Relaxed structures: P4/nmm BiOF(001) on Fm-3m MgS(100)

5 cells of BiOF(001) on 5 of MgS(100), with [1-20] along [01-3]; the film is strained by −1.8% and −1.8% in the plane and +2.3% along its normal. The learned potential PET-MAD placed the film on the substrate, for up to three pairs of terminations. DFT then relaxed up to 6 Å on each side of the interface, with the rest of the substrate held and the rest of the film rigid, and the same atoms of each slab alone.

The interface (30 Bi, 30 F, 35 Mg, 30 O and 35 S atoms), relaxed in r2SCAN+rVV10:
160
Lattice="3.6629 7.3259 0 -7.3259 3.6629 0 0 0 48" pbc="T T F"
S -1.833 1.828 6.558
S -5.496 5.491 6.558
S -1.833 5.491 6.558
S 1.83 5.491 6.558
S -1.833 9.153 6.558
Mg -3.666 3.662 6.742
Mg -0.003 3.662 6.742
Mg -3.666 7.325 6.742
Mg -0.003 7.325 6.742
Mg 3.66 7.325 6.742
Mg -1.832 1.831 9.169
S -3.664 3.66 9.249
S -0.001 3.66 9.249
Mg -5.495 5.494 9.169
Mg -1.832 5.494 9.169
Mg 1.831 5.494 9.169
S -3.664 7.323 9.249
S -0.001 7.323 9.249
Mg -1.832 9.156 9.169
S -3.664 10.986 9.249
Mg 0 0 11.813
S -1.832 1.831 11.813
Mg -3.663 3.663 11.813
Mg 0 3.663 11.813
S -5.494 5.494 11.813
S -1.832 5.494 11.813
S 1.831 5.494 11.813
Mg -3.663 7.326 11.813
Mg 0 7.326 11.813
S -1.832 9.157 11.813
S 0 0 14.403
Mg -1.832 1.831 14.403
S -3.663 3.663 14.403
S 0 3.663 14.403
Mg -5.494 5.494 14.403
Mg -1.832 5.494 14.403
Mg 1.831 5.494 14.403
S -3.663 7.326 14.403
S 0 7.326 14.403
Mg -1.832 9.157 14.403
Mg 0 0 16.993
S -1.832 1.831 16.993
Mg -3.663 3.663 16.993
Mg 0 3.663 16.993
S -5.494 5.494 16.993
S -1.832 5.494 16.993
S 1.831 5.494 16.993
Mg -3.663 7.326 16.993
Mg 0 7.326 16.993
S -1.832 9.157 16.993
S -3.663 3.664 19.524
Mg -1.816 1.809 19.599
S -7.314 3.67 19.595
S -0.011 3.657 19.595
Mg -5.51 5.519 19.6
Mg -1.808 5.511 19.6
Mg 1.832 5.495 19.635
S -3.656 7.315 19.595
S -0.006 7.338 19.595
Mg -1.855 9.143 19.599
Mg -3.663 3.664 21.936
S -1.85 1.834 22.226
Mg -7.264 3.663 22.192
Mg -0.062 3.666 22.193
S -5.475 5.495 22.226
S -1.833 5.477 22.226
S 1.831 5.495 22.169
Mg -3.664 7.266 22.193
Mg 0.002 7.389 22.193
S -1.831 9.178 22.226
F -0.494 3.564 24.258
F -6.836 3.765 24.256
F -3.558 6.838 24.257
F -0.099 7.821 24.257
F 1.834 5.499 24.974
Bi 1.497 3.007 25.391
Bi -0.658 5.836 25.395
Bi 2.168 7.992 25.39
Bi -3.002 8.828 25.391
Bi -3.661 3.668 25.468
O 0.001 1.836 26.693
O -2.58 2.222 26.668
O -5.109 2.588 26.667
O -2.216 4.749 26.669
O -4.742 5.114 26.668
O -1.83 7.334 26.693
O 0.365 4.384 26.815
O 3.302 6.616 26.815
O 0.72 6.974 26.816
O -4.382 7.696 26.814
Bi -1.096 3.246 28.053
Bi -6.226 4.091 28.053
Bi 1.832 5.502 28.056
Bi -3.241 6.236 28.052
Bi -0.42 8.431 28.054
F -1.392 0.849 28.916
F 1.396 2.826 28.916
F -3.661 3.672 28.898
F -0.845 5.939 28.917
F -2.818 8.727 28.918
F -1.095 3.306 30.846
F -6.224 4.038 30.846
F 1.835 5.504 30.846
F -3.293 6.236 30.846
F -0.363 8.434 30.846
Bi -1.464 0.742 31.7
Bi 1.466 2.939 31.7
Bi -3.662 3.672 31.7
Bi -0.732 5.87 31.7
Bi -2.929 8.8 31.7
O 0.002 1.841 33.025
O -2.563 2.206 33.024
O -5.126 2.573 33.025
O 0.367 4.404 33.024
O -2.196 4.771 33.025
O -4.761 5.136 33.024
O 3.297 6.602 33.024
O 0.734 6.969 33.025
O -1.831 7.334 33.024
O -4.394 7.701 33.025
Bi -1.095 3.307 34.349
Bi -6.223 4.039 34.349
Bi 1.836 5.505 34.349
Bi -3.293 6.237 34.349
Bi -0.362 8.435 34.349
F -1.467 0.739 35.202
F 1.463 2.937 35.202
F -3.665 3.67 35.202
F -0.734 5.867 35.202
F -2.932 8.798 35.202
F -1.108 3.301 37.149
F -6.236 4.034 37.149
F 1.822 5.499 37.149
F -3.306 6.231 37.149
F -0.375 8.429 37.149
Bi 1.431 2.932 38.02
Bi -3.697 3.665 38.02
Bi -0.766 5.862 38.02
Bi 2.164 8.06 38.02
Bi -2.964 8.793 38.02
O -0.027 1.833 39.334
O -2.594 2.199 39.332
O 0.336 4.397 39.332
O -2.224 4.763 39.334
O -4.792 5.129 39.332
O 3.267 6.594 39.332
O 0.706 6.961 39.334
O -1.861 7.327 39.332
O -4.422 7.694 39.334
O -1.492 9.892 39.334
Bi -1.146 3.272 40.655
Bi -6.275 4.005 40.655
Bi 1.784 5.47 40.655
Bi -3.344 6.203 40.655
Bi -0.414 8.4 40.655
F -1.449 0.788 41.454
F 1.482 2.986 41.454
F -3.647 3.719 41.454
F -0.716 5.917 41.454
F -2.914 8.847 41.454

The strained slab of P4/nmm BiOF(001) alone (30 Bi, 30 F and 30 O atoms), relaxed in r2SCAN+rVV10:
90
Lattice="3.6629 7.3259 0 -7.3259 3.6629 0 0 0 30.24" pbc="T T F"
F -1.045 3.346 6.718
F -6.167 4.083 6.718
F 1.887 5.543 6.722
F -3.238 6.279 6.716
F -0.307 8.474 6.722
Bi 1.405 2.915 7.505
Bi -3.722 3.647 7.508
Bi -0.791 5.844 7.51
Bi 2.139 8.041 7.51
Bi -2.99 8.777 7.509
O -0.024 1.835 8.824
O -2.585 2.203 8.822
O 0.344 4.399 8.825
O -2.223 4.766 8.828
O -4.783 5.135 8.824
O 3.274 6.597 8.827
O 0.707 6.962 8.826
O -1.853 7.332 8.823
O -4.422 7.695 8.824
O -1.489 9.894 8.826
Bi -1.13 3.294 10.141
Bi -6.258 4.03 10.142
Bi 1.8 5.494 10.141
Bi -3.327 6.23 10.142
Bi -0.395 8.425 10.14
F -1.468 0.742 10.99
F 1.467 2.945 10.99
F -3.66 3.679 10.996
F -0.734 5.87 10.995
F -2.925 8.805 10.989
F -1.09 3.31 12.949
F -6.218 4.042 12.949
F 1.841 5.508 12.949
F -3.288 6.24 12.949
F -0.357 8.438 12.949
Bi -1.458 0.746 13.804
Bi 1.472 2.943 13.804
Bi -3.656 3.676 13.804
Bi -0.726 5.874 13.804
Bi -2.924 8.804 13.804
O 0.007 1.845 15.128
O -2.558 2.21 15.128
O -5.121 2.577 15.128
O 0.373 4.408 15.128
O -2.19 4.775 15.128
O -4.755 5.14 15.128
O 3.303 6.606 15.128
O 0.74 6.973 15.128
O -1.825 7.338 15.128
O -4.388 7.705 15.128
Bi -1.089 3.311 16.453
Bi -6.217 4.043 16.453
Bi 1.841 5.508 16.453
Bi -3.287 6.241 16.453
Bi -0.357 8.439 16.453
F -1.461 0.743 17.305
F 1.469 2.941 17.305
F -3.659 3.674 17.305
F -0.729 5.871 17.305
F -2.926 8.802 17.305
F -1.102 3.305 19.253
F -6.23 4.037 19.253
F 1.828 5.503 19.253
F -3.3 6.235 19.253
F -0.37 8.433 19.253
Bi 1.437 2.936 20.123
Bi -3.691 3.669 20.123
Bi -0.761 5.866 20.123
Bi 2.17 8.064 20.123
Bi -2.958 8.797 20.123
O -0.021 1.837 21.438
O -2.588 2.203 21.435
O 0.342 4.401 21.435
O -2.219 4.767 21.438
O -4.786 5.133 21.435
O 3.273 6.598 21.435
O 0.712 6.965 21.438
O -1.856 7.331 21.435
O -4.416 7.698 21.438
O -1.486 9.896 21.438
Bi -1.141 3.276 22.758
Bi -6.269 4.009 22.758
Bi 1.79 5.474 22.758
Bi -3.339 6.207 22.758
Bi -0.408 8.404 22.758
F -1.443 0.792 23.557
F 1.487 2.99 23.557
F -3.641 3.723 23.557
F -0.71 5.92 23.557
F -2.908 8.851 23.557
